Trigonal NaErPoTe from first principles

This crystal was built from NaLuPo2 (R-3m; itself a constructed crystal) by making a 2 + 2 superlattice of Po and Te (0001) planes ({111} on the underlying cubic axes), then replacing Lu by Er.

How was it computed?
Structure relaxed by PBEsol in a DFT program. Also run on that structure: the hybrid HSE06.

Computing times, on virtual CPUs of a shared AMD EPYC server
Method | k-points | One run
PBEsol | 10×10×10 | 2.5 min on 16 CPUs
HSE06 | 5×5×5 | 10 min on 16 CPUs
One run is the wall time to compute the 8-atom cell from scratch, at fixed geometry with those k-points, plus any analysis of its bands, orbitals and charges, which differs between methods.

Spin-orbit coupling splits the 6p bands of Po by 2 eV or more, so the gaps, masses and densities of states of a method without it are rough. PBEsol: Without U the 4f levels lie too near the Fermi level. HSE06: An open 4f shell can settle in one of several states, which need not be the lowest. The density of states is a broadened average over interpolated bands, and can be 20% or more from the value at the Fermi level itself. Bulk NaErPoTe was computed with parallel spins. At its relaxed geometry under PBEsol, one antiparallel start ends about 15 meV per magnetic atom lower, so the moment, gap and stability given are not the ground state's.

What does the calculation predict?
Property | Method and value
Formation energy (eV/atom) | PBEsol gives −1.104
Spin moment per atom (μB) | PBEsol gives 0.69, HSE06 gives 0.75
Volume per atom (Å³) | PBEsol gives 31.70
Density of states at E_F (states/eV per atom) | PBEsol gives 1.79

It has no band gap in PBEsol, and the states at the Fermi level are mainly Er f.

Where are the atoms?
The crystal is trigonal (R-3m). Its primitive cell in extended XYZ format, in Å:
8
Lattice="4.3957 0 0 -2.1979 3.8068 0 2.1979 1.2689 15.1532" pbc="T T T"
Na 0 0 0
Na 0 2.538 7.577
Er 2.198 1.269 3.924
Er 2.198 3.807 11.229
Te 2.198 3.807 5.601
Te 2.198 1.269 9.552
Po 4.396 2.538 13.094
Po 0 2.538 2.059